Relaxed surfaces of Sr4NaCu2Si2Cl3 (R-3m)

Miller indices refer to the conventional cell with roughly a = 4.3 Å, c = 54.0 Å. A slab's termination, or an adsorbate's site, needn't be the most stable one. Unless it was free, the lattice is the bulk crystal's, which may come from another functional.

A (0001) slab (6 Cl, 4 Cu, 2 Na, 4 Si and 8 Sr atoms), relaxed in r2SCAN+rVV10:
24
Lattice="4.2636 0 0 0 7.3848 0 0 0 34.1869" pbc="T T F"
Na 0 7.287 7.86
Cl 2.132 1.096 9.179
Cl 0 5.017 9.312
Sr 0 2.49 11.096
Sr 2.132 6.127 11.143
Si 0 0.011 13.136
Cu 2.132 1.233 13.113
Si 2.132 3.682 13.138
Cu 0 4.92 13.135
Sr 0 2.459 15.073
Sr 2.132 6.157 15.066
Cl 2.132 1.231 17.093
Cl 0 4.923 17.093
Sr 0 0.002 19.114
Sr 2.132 3.69 19.121
Si 2.132 6.164 21.049
Cu 2.132 1.229 21.074
Si 0 2.451 21.051
Cu 0 4.926 21.052
Sr 2.132 3.719 23.044
Sr 0 7.356 23.091
Cl 0 4.829 24.874
Cl 2.132 1.366 25.008
Na 0 2.559 26.327

A (1 1 -2 21) slab (21 Cl, 14 Cu, 7 Na, 14 Si and 28 Sr atoms), relaxed in r2SCAN+rVV10 with the first 33 atoms held:
84
Lattice="7.3848 0 0 -1.2308 23.9924 0 0 0 27.9196" pbc="T T F"
Sr 4.923 8.703 11.771
Sr 2.462 22.542 11.873
Si 3.692 5.868 12.241
Cu 6.154 5.866 12.24
Na 3.692 12.785 12.291
Cu 1.231 19.703 12.341
Si 3.692 19.702 12.34
Sr 4.923 3.028 12.708
Sr 2.462 16.866 12.81
Cl 2.462 10.299 13.038
Cl 6.154 0.125 13.125
Cl 1.231 13.945 13.212
Sr 1.231 7.377 13.441
Sr 6.154 21.216 13.542
Si 0 4.542 13.911
Cu 2.462 4.54 13.909
Na 0 11.459 13.96
Si 0 18.376 14.009
Cu 4.923 18.377 14.011
Sr 1.231 1.702 14.377
Sr 6.154 15.54 14.479
Cl 6.154 8.973 14.708
Cl 1.231 22.792 14.794
Cl 4.923 12.619 14.881
Sr 4.923 6.052 15.11
Sr 2.462 19.89 15.212
Si 3.692 3.216 15.58
Cu 6.154 3.214 15.578
Na 3.692 10.133 15.629
Si 3.692 17.05 15.678
Cu 1.231 17.052 15.68
Sr 4.923 0.376 16.046
Sr 2.462 14.214 16.148
Sr 1.335 6.882 7.714
Sr 6.029 20.683 7.813
Cl 2.352 4.194 8.193
Cl 4.764 17.601 8.433
Si 3.686 8.372 8.87
Si 3.697 22.183 8.949
Cu 5.967 8.148 9.023
Cu 1.405 21.997 9.094
Na 3.479 15.218 9.195
Sr 4.831 5.402 9.326
Sr 2.51 19.293 9.469
Cl 2.327 12.844 9.853
Cl 6.24 2.681 10.009
Sr 1.288 10.023 10.001
Cl 1.206 16.474 10.043
Sr 6.108 23.876 10.009
Si 0.041 7.12 10.538
Cu 2.485 7.123 10.58
Si -0.053 20.952 10.606
Cu 4.904 20.948 10.665
Na 0.039 13.915 10.778
Sr 1.25 4.219 10.964
Sr 6.14 18.083 11.104
Cl 6.271 11.488 11.487
Cl 2.325 1.32 11.611
Cl 4.971 15.195 11.562
Cl 5.061 21.573 16.316
Cl 2.414 7.725 16.363
Cl 1.113 11.434 16.442
Sr 1.244 4.83 16.811
Sr 6.157 18.678 16.897
Na -0.042 8.99 17.142
Si 0.056 1.959 17.315
Cu 2.483 1.964 17.253
Si -0.051 15.774 17.385
Cu 4.904 15.855 17.405
Cl 6.18 6.443 17.884
Sr 6.079 12.876 17.872
Cl 1.132 20.223 17.907
Sr 0.054 23.042 17.901
Cl 5.049 10.072 18.065
Sr 4.879 3.615 18.446
Sr 2.448 17.455 18.587
Na 3.902 7.685 18.724
Cu 5.986 0.906 18.826
Cu 1.409 14.699 18.889
Si 3.695 0.722 18.972
Si 3.695 14.572 19.073
Cl 2.621 5.305 19.488
Sr 1.362 2.227 20.103
Sr 6.161 15.809 20.288

A (10-17) slab (24 Cl, 16 Cu, 8 Na, 16 Si and 32 Sr atoms), relaxed in r2SCAN+rVV10:
96
Lattice="8.5273 0 0 -2.1318 20.6683 0 0 0 28.8932" pbc="T T F"
Cu 0 6.706 7.786
Cu 4.264 6.713 7.781
Na 0 0.627 8.191
Sr -0.095 17.665 8.272
Sr 4.358 17.666 8.273
Si 2.131 7.088 8.641
Si 6.396 7.086 8.642
Sr -0.001 9.376 8.962
Sr 4.264 9.374 8.962
Cl 2.131 11.771 9.417
Cl 6.395 11.766 9.411
Sr -0.001 13.964 9.711
Sr 4.264 13.965 9.706
Cl 0 2.712 9.823
Cl 4.263 2.749 9.863
Cl -0.055 20.177 9.862
Cl 4.317 20.178 9.863
Si 2.131 16.23 10.026
Si 6.395 16.16 10.103
Sr 0 5.535 10.515
Sr 4.263 5.515 10.503
Cu 2.132 7.958 10.835
Cu 6.395 7.958 10.835
Na 2.169 1.963 11.23
Na 6.357 1.964 11.229
Cu 0.004 16.649 11.226
Cu 4.259 16.648 11.226
Sr 2.131 18.989 11.616
Sr 6.395 18.961 11.669
Si 0 8.455 11.99
Si 4.264 8.453 11.989
Sr 2.13 10.699 12.346
Sr 6.398 10.702 12.344
Cl 2.112 4.342 12.718
Cl 6.415 4.343 12.718
Cl 0.012 13.046 12.704
Cl 4.251 13.046 12.693
Cl 0 0.974 13.122
Cl 4.264 0.966 13.133
Sr 2.13 15.346 13.112
Sr 6.397 15.332 13.145
Si 0.006 17.563 13.506
Si 4.257 17.559 13.508
Sr 2.131 7.112 13.875
Sr 6.397 7.112 13.875
Cu 4.264 9.422 14.243
Cu 0 9.419 14.252
Na 4.264 3.413 14.434
Na 0 3.403 14.459
Cu 2.132 18.065 14.641
Cu 6.395 18.062 14.651
Sr 0.001 20.372 15.018
Sr 4.262 20.371 15.018
Si 2.126 9.921 15.387
Si 6.402 9.925 15.386
Sr 4.262 12.152 15.748
Cl 0 5.85 15.76
Cl 4.264 5.841 15.771
Sr 0.002 12.138 15.782
Cl 2.152 2.473 16.175
Cl 6.376 2.473 16.175
Cl 2.12 14.438 16.19
Cl 6.408 14.437 16.2
Sr 0.002 16.785 16.547
Sr 4.261 16.781 16.549
Si 2.132 19.029 16.904
Si 6.395 19.031 16.905
Sr 4.264 8.523 17.225
Sr 0 8.494 17.277
Na 2.094 4.853 17.663
Na 6.434 4.851 17.664
Cu 2.128 10.834 17.668
Cu 6.4 10.836 17.667
Cu 0 19.525 18.059
Cu 4.264 19.525 18.058
Sr 0 1.3 18.391
Sr 4.264 1.28 18.378
Si 4.264 11.324 18.79
Si 0 11.254 18.868
Cl 0.001 4.066 19.03
Cl 2.186 7.307 19.031
Cl 6.342 7.306 19.03
Cl 4.264 4.103 19.07
Sr 2.133 13.52 19.183
Sr 6.395 13.519 19.187
Cl 0.001 15.713 19.476
Cl 4.264 15.718 19.483
Sr 2.133 18.108 19.932
Sr 6.395 18.11 19.931
Si 0.001 20.396 20.252
Si 4.263 20.398 20.251
Sr 2.226 9.819 20.621
Sr 6.302 9.817 20.62
Na 4.264 6.189 20.703
Cu 0 0.102 21.112
Cu 4.264 0.11 21.107

A (01-15) slab (18 Cl, 12 Cu, 6 Na, 12 Si and 24 Sr atoms), relaxed in r2SCAN+rVV10:
72
Lattice="4.2636 0 0 0 39.5383 0 0 0 25.9269" pbc="T T F"
Na 0 26.504 7.61
Sr 0 18.621 7.944
Sr 2.132 38.66 8.176
Cu 2.132 32.171 8.292
Cl 2.132 24.581 8.446
Cu 0 12.098 8.465
Cl 0 4.903 8.933
Sr 0 22.475 8.86
Sr 2.132 2.976 9.205
Si 0 31.876 9.171
Si 2.132 11.872 9.355
Si 2.132 20.243 9.456
Sr 2.132 29.561 9.636
Cl 0 16.333 9.744
Si 0 0.647 9.755
Cl 2.132 36.278 9.842
Sr 0 9.587 9.989
Cl 0 27.27 10.418
Cu 0 19.963 10.692
Cl 2.132 7.51 10.871
Sr 2.132 33.5 10.897
Cu 2.132 0.332 10.969
Sr 0 13.615 10.969
Na 2.132 25.529 11.049
Na 0 5.787 11.445
Sr 2.132 17.722 11.402
Cu 0 31.153 11.428
Sr 0 37.592 11.564
Cu 2.132 11.322 11.658
Cl 0 23.722 11.696
Cl 2.132 4.002 12.184
Sr 2.132 21.519 12.397
Si 2.132 30.756 12.61
Sr 0 1.795 12.744
Si 0 11.003 12.864
Cl 2.132 15.171 12.963
Cl 0 34.941 12.963
Si 0 19.34 13.062
Sr 0 28.548 13.183
Si 2.132 39.126 13.317
Sr 2.132 8.823 13.529
Cl 2.132 26.341 13.743
Cl 0 6.621 14.231
Cu 2.132 19.02 14.268
Sr 0 32.289 14.363
Sr 2.132 12.621 14.525
Na 0 24.556 14.482
Cu 0 38.728 14.498
Na 2.132 4.814 14.878
Sr 0 16.728 14.958
Cu 2.132 30.011 14.958
Sr 2.132 36.381 15.03
Cl 2.132 22.833 15.056
Cu 0 10.38 15.234
Cl 0 3.073 15.508
Sr 0 20.756 15.938
Cl 2.132 33.603 16.085
Cl 0 14.01 16.183
Si 0 29.696 16.172
Sr 2.132 0.782 16.29
Si 2.132 10.1 16.471
Si 2.132 18.471 16.572
Sr 2.132 27.367 16.722
Si 0 38.005 16.756
Cl 0 25.44 16.994
Sr 0 7.868 17.067
Cl 2.132 5.762 17.481
Cu 0 18.244 17.462
Cu 2.132 37.71 17.635
Sr 2.132 31.221 17.751
Sr 0 11.722 17.983
Na 0 3.839 18.317

A (1 1 -2 12) slab (18 Cl, 12 Cu, 6 Na, 12 Si and 24 Sr atoms), relaxed in r2SCAN+rVV10:
72
Lattice="7.3848 0 0 2.4616 20.6316 0 0 0 27.3245" pbc="T T F"
Sr 5.051 15.201 7.719
Sr 7.313 6.328 8.322
Cl 3.342 0.915 8.522
Si 7.364 16.956 8.467
Cu 2.275 16.806 8.645
Cl 6.222 12.579 8.938
Si 4.943 8.035 9.099
Sr 4.953 18.844 9.106
Na 1.127 2.079 9.222
Cu 2.646 7.886 9.267
Cl 6.27 3.625 9.594
Sr 7.341 9.893 9.728
Sr 8.556 14.287 9.683
Sr 3.774 5.366 10.308
Si 3.733 16.148 10.359
Cu 6.172 16.156 10.443
Cl 2.544 20.576 10.435
Na 4.949 1.312 10.633
Cl 2.299 11.704 10.92
Si 1.199 7.262 11.007
Cu 6.141 7.26 11.079
Sr 8.595 18.029 11.172
Cl 2.471 2.84 11.586
Sr 4.926 13.507 11.559
Sr 3.699 9.131 11.78
Cl 6.156 19.801 12.061
Sr 7.375 4.634 12.251
Cu 2.468 15.354 12.338
Si 7.387 15.348 12.395
Cl 6.15 10.904 12.679
Na 1.259 0.575 12.799
Cu 2.463 6.48 12.988
Si 4.909 6.476 13.04
Sr 4.924 17.173 13.1
Cl 6.135 2.027 13.344
Sr 8.615 12.721 13.575
Sr 7.385 8.276 13.749
Cl 2.481 18.971 13.98
Sr 3.692 3.825 14.224
Si 3.707 14.522 14.284
Cu 6.153 14.517 14.337
Na 7.356 20.423 14.526
Cl 2.466 10.094 14.646
Si 1.228 5.65 14.929
Cu 6.148 5.644 14.986
Sr 8.625 16.364 15.074
Cl 2.46 1.197 15.264
Sr 4.917 11.866 15.545
Cl 6.145 18.158 15.739
Sr 3.69 7.491 15.765
Sr 7.406 2.969 16.152
Cu 2.474 13.738 16.246
Si 7.416 13.736 16.318
Cl 6.317 9.294 16.404
Na 3.666 19.685 16.692
Cl 6.072 0.422 16.89
Cu 2.444 4.842 16.881
Si 4.883 4.85 16.966
Sr 4.841 15.632 17.017
Sr 7.444 6.711 17.641
Sr 8.659 11.105 17.596
Cl 2.346 17.373 17.73
Cu 5.969 13.112 18.058
Na 7.489 18.919 18.103
Sr 3.663 2.154 18.218
Si 3.673 12.963 18.226
Cl 2.394 8.418 18.387
Cu 6.34 4.192 18.68
Cl 5.274 20.083 18.803
Si 1.252 4.042 18.858
Sr 8.687 14.67 19.002
Sr 3.565 5.797 19.606

A (1 1 -2 15) slab (18 Cl, 12 Cu, 6 Na, 12 Si and 24 Sr atoms), relaxed in r2SCAN+rVV10 with the first 29 atoms held:
72
Lattice="7.3848 0 0 -1.2308 21.6001 0 0 0 26.7606" pbc="T T F"
Sr 0 9.126 11.408
Na 1.231 5.014 11.526
Sr 3.692 13.537 11.46
Sr 2.462 0.902 11.644
Sr 4.923 18.091 11.592
Cl 6.154 6.303 12.257
Cu 2.462 10.806 12.361
Si 4.923 10.804 12.36
Cl 6.154 15.288 12.453
Si 0 19.773 12.547
Cu 2.462 19.771 12.545
Cl 0 2.674 12.649
Sr 3.692 8.074 13.263
Sr 0 12.485 13.314
Na 4.923 3.962 13.38
Sr 1.231 17.039 13.447
Sr 4.923 21.45 13.498
Cl 2.462 5.251 14.111
Si 1.231 9.752 14.214
Cu 6.154 9.754 14.215
Cl 2.462 14.236 14.307
Si 3.692 18.721 14.401
Cu 6.154 18.719 14.4
Cl 3.692 1.622 14.503
Sr 0 7.022 15.117
Na 1.231 2.91 15.234
Sr 3.692 11.433 15.168
Sr 4.923 15.987 15.301
Sr 1.231 20.398 15.352
Sr -0.156 11.067 7.75
Sr 5.037 20.06 7.91
Si 4.918 12.776 8.629
Cl 6.109 8.423 8.722
Si 1.21 0.091 8.816
Cu 2.631 12.618 8.805
Cl 6.204 17.321 8.896
Cu 2.27 21.551 8.992
Cl -0.191 4.604 9.234
Sr -0.078 14.572 9.456
Sr 3.736 9.968 9.575
Sr 6.213 1.99 9.697
Na 4.97 5.91 9.791
Sr 1.18 18.931 9.757
Si 1.182 11.828 10.453
Cu 6.121 11.816 10.525
Cl 2.581 7.336 10.575
Si 3.732 20.761 10.636
Cu 6.179 20.756 10.7
Cl 2.31 16.239 10.756
Cl 3.797 3.549 10.962
Cl 6.034 4.355 15.835
Cl 6.296 13.27 16.007
Cu 2.434 8.762 16.06
Si 4.88 8.758 16.133
Cl -0.036 0.659 16.248
Cu 2.483 17.72 16.249
Si 0.039 17.692 16.299
Na 4.92 2.042 16.912
Sr 0.047 10.579 17.002
Sr 3.631 5.966 17.059
Sr 1.3 14.951 17.292
Sr 4.897 19.547 17.26
Cl 2.615 3.265 17.617
Cu 6.338 7.953 17.773
Si 1.244 7.802 17.949
Cl 2.403 12.187 17.868
Cu 5.962 16.879 17.945
Cl 2.539 21.261 17.981
Si 3.662 16.77 18.125
Na 1.513 1.051 18.678
Sr 3.566 9.459 18.853
Sr 1.28 18.436 19.074

A (0 1 -1 11) slab (24 Cl, 16 Cu, 8 Na, 16 Si and 32 Sr atoms), relaxed in r2SCAN+rVV10:
96
Lattice="4.2636 0 0 0 46.3141 0 0 0 27.3824" pbc="T T F"
Cl 0 45.737 7.956
Sr 0 42.9 8.301
Cu 2.132 40.558 8.501
Sr 2.132 19.894 8.599
Cu 0 17.537 8.91
Si 2.132 4.025 8.985
Sr 0 6.189 8.982
Sr 2.132 29.146 8.985
Si 0 27.008 9.118
Cl 0 35.269 9.201
Sr 2.132 37.608 9.192
Si 0 39.98 9.233
Sr 2.132 0.948 9.352
Cl 2.132 8.494 9.431
Cl 2.132 12.28 9.448
Cl 0 31.484 9.368
Na 2.132 33.344 9.393
Na 0 10.359 9.541
Sr 0 14.612 9.546
Si 2.132 16.978 9.638
Sr 0 23.989 9.709
Cu 0 3.283 9.769
Cu 2.132 26.273 9.956
Cl 2.132 43.916 10.583
Cl 0 20.783 11.066
Cu 0 38.63 11.3
Sr 2.132 40.979 11.404
Si 0 1.784 11.717
Cu 2.132 15.578 11.674
Sr 0 17.901 11.841
Sr 2.132 4.135 11.986
Si 2.132 24.85 11.97
Sr 0 27.236 12.121
Cl 2.132 33.327 12.137
Na 2.132 8.262 12.242
Na 0 31.348 12.185
Cl 0 6.426 12.314
Cl 0 10.238 12.275
Sr 0 35.657 12.292
Si 2.132 37.973 12.31
Cl 2.132 29.518 12.363
Sr 0 45.069 12.505
Sr 2.132 12.566 12.551
Cu 2.132 1.055 12.661
Si 0 14.879 12.689
Sr 2.132 21.889 12.921
Cu 0 24.194 12.978
Cl 0 41.993 13.451
Cl 2.132 18.843 13.931
Cu 2.132 36.642 14.405
Sr 0 38.947 14.462
Cu 0 13.467 14.722
Si 2.132 45.957 14.693
Sr 0 1.956 14.832
Sr 2.132 15.767 14.877
Cl 0 31.318 15.02
Cl 2.132 4.284 15.108
Na 0 6.259 15.141
Cl 2.132 8.096 15.068
Si 0 22.863 15.073
Sr 2.132 25.179 15.091
Cl 0 27.509 15.245
Na 2.132 29.488 15.198
Sr 2.132 33.6 15.261
Sr 0 10.387 15.397
Si 0 35.986 15.412
Sr 2.132 42.935 15.541
Si 2.132 12.738 15.665
Cu 0 45.258 15.709
Sr 0 19.857 15.978
Cu 2.132 22.206 16.082
Cl 2.132 40.053 16.316
Cl 0 16.92 16.8
Cu 0 34.563 17.426
Cu 2.132 11.239 17.613
Sr 2.132 36.847 17.674
Si 0 43.858 17.744
Na 2.132 4.163 17.842
Sr 2.132 46.224 17.836
Cl 0 2.242 17.934
Cl 0 6.028 17.951
Sr 0 13.574 18.03
Na 0 27.492 17.99
Cl 2.132 29.352 18.014
Si 2.132 20.856 18.15
Sr 0 23.228 18.19
Cl 2.132 25.567 18.181
Si 2.132 33.828 18.265
Sr 2.132 8.333 18.4
Si 0 10.497 18.398
Sr 0 31.69 18.397
Cu 2.132 43.299 18.472
Sr 0 40.942 18.783
Cu 0 20.278 18.881
Sr 2.132 17.936 19.081
Cl 2.132 15.099 19.426

A (1 1 -2 18) slab (18 Cl, 12 Cu, 6 Na, 12 Si and 24 Sr atoms), relaxed in r2SCAN+rVV10 with the first 32 atoms held:
72
Lattice="7.3848 0 0 2.4616 22.7279 0 0 0 27.299" pbc="T T F"
Si 3.692 19.991 11.465
Cu 6.154 19.989 11.464
Sr 3.692 12.666 11.636
Cl 6.154 5.39 11.84
Cl 7.385 1.741 11.935
Sr 4.923 17.193 12.139
Cu 2.462 9.869 12.311
Si 4.923 9.868 12.31
Sr 8.616 21.585 12.55
Na 4.923 2.966 12.768
Cl 6.154 14.33 12.768
Sr 3.692 7.074 12.987
Cu 2.462 18.79 13.226
Si 7.385 18.792 13.227
Sr 7.385 11.466 13.398
Cl 2.462 4.19 13.602
Cl 3.692 0.541 13.697
Sr 8.616 15.993 13.901
Si 1.231 8.668 14.072
Cu 6.154 8.67 14.073
Sr 4.923 20.385 14.313
Na 1.231 1.766 14.531
Cl 2.462 13.13 14.531
Sr 7.385 5.874 14.749
Si 3.692 17.592 14.989
Cu 6.154 17.59 14.988
Sr 3.692 10.266 15.16
Cl 6.154 2.99 15.364
Cl 2.462 22.069 15.459
Sr 4.923 14.794 15.663
Cu 2.462 7.47 15.835
Si 4.923 7.468 15.834
Sr 7.25 10.517 7.73
Cl 5.995 7.523 8.546
Si 4.918 12.108 8.747
Sr 5.005 19.499 8.668
Cu 2.627 11.935 8.908
Cl 6.198 16.665 9.399
Na 4.704 5.193 9.485
Sr 3.732 9.261 9.477
Sr 7.312 13.839 9.706
Si 7.35 21.084 9.656
Cu 9.639 20.905 9.843
Cl 2.43 6.504 10.244
Cl 3.537 2.882 10.318
Sr 8.544 18.224 10.387
Si 8.56 11.002 10.491
Cu 6.135 10.991 10.556
Sr 2.492 0.108 10.68
Cl 2.303 15.427 11.144
Na 1.258 4.048 11.169
Sr 7.369 8.173 11.192
Na 4.896 0.683 16.13
Sr 8.631 19.286 16.107
Cl 6.313 12.032 16.155
Sr 3.662 4.624 16.619
Cu 2.48 16.468 16.743
Si 7.441 16.457 16.808
Sr 7.456 9.235 16.912
Cl 2.617 1.85 16.981
Cl 6.185 20.955 17.055
Cu 6.361 6.555 17.456
Si 1.265 6.376 17.643
Sr 8.688 13.62 17.593
Sr 4.884 18.198 17.822
Na 3.911 22.266 17.814
Cl 2.418 10.795 17.9
Cu 5.989 15.524 18.391
Sr 3.611 7.96 18.631
Si 3.698 15.351 18.552
Cl 2.621 19.936 18.753
Sr 8.75 16.942 19.569

A (0 1 -1 11) slab (12 Cl, 8 Cu, 4 Na, 8 Si and 16 Sr atoms), relaxed in r2SCAN+rVV10 with the first 21 atoms held:
48
Lattice="4.2636 0 0 2.1318 23.1571 0 0 0 26.6928" pbc="T T F"
Si 2.132 3.332 11.315
Sr 4.264 5.616 11.444
Cl 2.132 11.831 11.371
Na 4.264 9.909 11.504
Cl 2.132 7.988 11.636
Sr 4.264 14.203 11.564
Si 2.132 16.487 11.693
Sr 2.132 0.324 12.181
Cu 4.264 2.61 12.312
Cl 4.264 20.409 13.002
Cu 2.132 15.05 13.691
Sr 4.264 17.336 13.822
Si 4.264 1.173 14.31
Sr 2.132 3.457 14.439
Cl 4.264 9.672 14.367
Na 2.132 7.751 14.499
Cl 4.264 5.829 14.632
Sr 2.132 12.045 14.56
Si 4.264 14.328 14.688
Sr 2.132 21.322 15.177
Cu 2.132 0.451 15.308
Sr 4.264 21.559 7.701
Cu 2.132 19.186 7.955
Si 4.264 5.465 8.439
Sr 2.132 7.63 8.393
Cl 4.264 13.858 8.484
Sr 2.132 16.228 8.549
Na 2.132 11.874 8.649
Cl 4.264 9.988 8.66
Si 4.264 18.613 8.664
Sr 4.264 2.445 9.03
Cu 2.132 4.725 9.271
Cl 2.132 22.443 10.246
Cu 4.264 17.195 10.668
Sr 2.132 19.525 10.886
Cl 2.132 18.372 15.876
Cu 4.264 12.915 16.723
Sr 2.132 15.248 17.04
Cl 2.132 7.683 17.34
Sr 4.264 1.49 17.446
Na 4.264 5.802 17.35
Si 4.264 22.29 17.363
Cl 2.132 3.84 17.512
Si 2.132 12.198 17.543
Sr 4.264 10.022 17.571
Cu 2.132 21.691 18.08
Sr 4.264 19.372 18.26
Cl 4.264 16.569 18.601

A (01-18) slab (12 Cl, 8 Cu, 4 Na, 8 Si and 16 Sr atoms), relaxed in r2SCAN+rVV10 with the first 20 atoms held:
48
Lattice="4.2636 0 0 0 21.2109 0 0 0 29.2606" pbc="T T F"
Si 2.132 10.288 12.253
Sr 0 8.008 12.448
Cl 2.132 5.633 12.593
Na 0 3.749 12.995
Cl 0 14.355 12.995
Cl 2.132 1.866 13.397
Sr 0 20.701 13.542
Si 2.132 18.421 13.737
Sr 0 11.429 14.241
Cu 2.132 9.147 14.435
Cu 0 17.848 14.826
Sr 2.132 15.566 15.02
Si 0 8.574 15.524
Sr 2.132 6.294 15.719
Cl 0 3.919 15.863
Na 2.132 2.035 16.266
Cl 2.132 12.64 16.266
Cl 0 0.151 16.668
Sr 2.132 18.987 16.812
Si 0 16.707 17.007
Sr 0 14.671 7.694
Cu 2.132 12.398 8.156
Si 0 11.904 8.963
Sr 2.132 9.564 9.176
Cl 0 7.218 9.453
Cl 2.132 15.875 9.839
Na 2.132 5.309 9.892
Cl 0 3.45 10.167
Sr 2.132 1.107 10.25
Si 0 20.178 10.577
Sr 2.132 13.156 11.025
Cu 0 10.82 11.147
Cu 2.132 19.575 11.519
Sr 0 17.295 11.586
Cu 0 7.42 17.741
Sr 2.132 9.7 17.674
Cu 2.132 16.175 18.113
Sr 0 13.839 18.236
Si 2.132 6.817 18.683
Sr 0 4.677 19.01
Cl 2.132 2.334 19.093
Na 0 0.475 19.368
Cl 0 11.12 19.421
Cl 2.132 19.777 19.808
Sr 0 17.431 20.085
Si 2.132 15.091 20.297
Cu 0 14.597 21.105
Sr 2.132 12.324 21.567

A (1 1 -2 21) slab (21 Cl, 14 Cu, 7 Na, 14 Si and 28 Sr atoms), relaxed in r2SCAN+rVV10 with the first 41 atoms held:
84
Lattice="7.3848 0 0 -1.2308 23.9924 0 0 0 29.3851" pbc="T T F"
Si 3.692 19.127 12.139
Cu 6.154 19.125 12.138
Na 4.923 2.052 12.189
Cu 2.462 8.97 12.239
Si 4.923 8.969 12.238
Sr 4.923 16.287 12.606
Sr 3.692 6.133 12.708
Cl 2.462 23.558 12.936
Cl 6.154 13.385 13.023
Cl 2.462 3.212 13.11
Sr 1.231 20.637 13.339
Sr 0 10.483 13.441
Si 0 17.801 13.809
Cu 2.462 17.799 13.807
Na 1.231 0.726 13.858
Si 1.231 7.643 13.907
Cu 6.154 7.644 13.909
Sr 1.231 14.961 14.275
Sr 0 4.807 14.377
Cl 6.154 22.232 14.606
Cl 2.462 12.059 14.693
Cl 6.154 1.886 14.779
Sr 4.923 19.311 15.008
Sr 3.692 9.157 15.11
Si 3.692 16.475 15.478
Cu 6.154 16.473 15.477
Na 3.692 23.392 15.527
Cu 2.462 6.319 15.578
Si 4.923 6.317 15.577
Sr 4.923 13.635 15.945
Sr 3.692 3.481 16.046
Cl 2.462 20.906 16.275
Cl 2.462 0.56 16.449
Cl 6.154 10.733 16.362
Sr 1.231 17.985 16.677
Sr 0 7.831 16.779
Si 0 15.149 17.147
Cu 2.462 15.147 17.146
Si 1.231 4.991 17.246
Cu 6.154 4.993 17.247
Na 0 22.066 17.197
Sr -0.145 9.912 7.727
Cl 6.073 7.016 8.278
Si 4.917 11.463 8.827
Cu 2.622 11.274 8.979
Na 4.828 4.607 9.119
Sr 4.994 18.849 9.309
Sr 3.736 8.568 9.375
Cl 3.924 2.254 9.665
Cl 6.188 15.946 9.834
Cl 2.493 5.839 9.917
Sr -0.072 13.12 9.906
Si -0.054 20.34 10.421
Si 1.174 10.24 10.515
Na 1.52 2.68 10.571
Cu 6.127 10.223 10.574
Cu 2.238 20.148 10.589
Sr 1.144 17.448 10.926
Sr 0.014 7.33 11.001
Cl 7.254 0.79 11.499
Cl 6.209 4.587 11.539
Cl 2.299 14.612 11.471
Sr 4.916 22.087 11.574
Sr 3.694 11.871 11.713
Sr 1.231 12.257 17.654
Sr -0.036 2.057 17.761
Cl 6.187 19.594 17.79
Cl 2.612 9.494 17.91
Cl 5.098 23.249 18
Sr 4.917 16.777 18.371
Sr 3.774 6.659 18.457
Na 3.922 20.857 18.639
Cu 2.675 3.951 18.793
Si 3.747 13.858 18.848
Cu 6.179 13.945 18.868
Si 4.967 3.759 18.964
Cl 2.609 18.452 19.326
Sr 5.012 10.986 19.407
Cl 6.119 8.158 19.547
Sr 1.26 15.568 20.037
Sr -0.073 5.251 20.072
Cu 2.296 12.802 20.371
Si 0.01 12.68 20.551
Sr 4.932 13.953 21.756
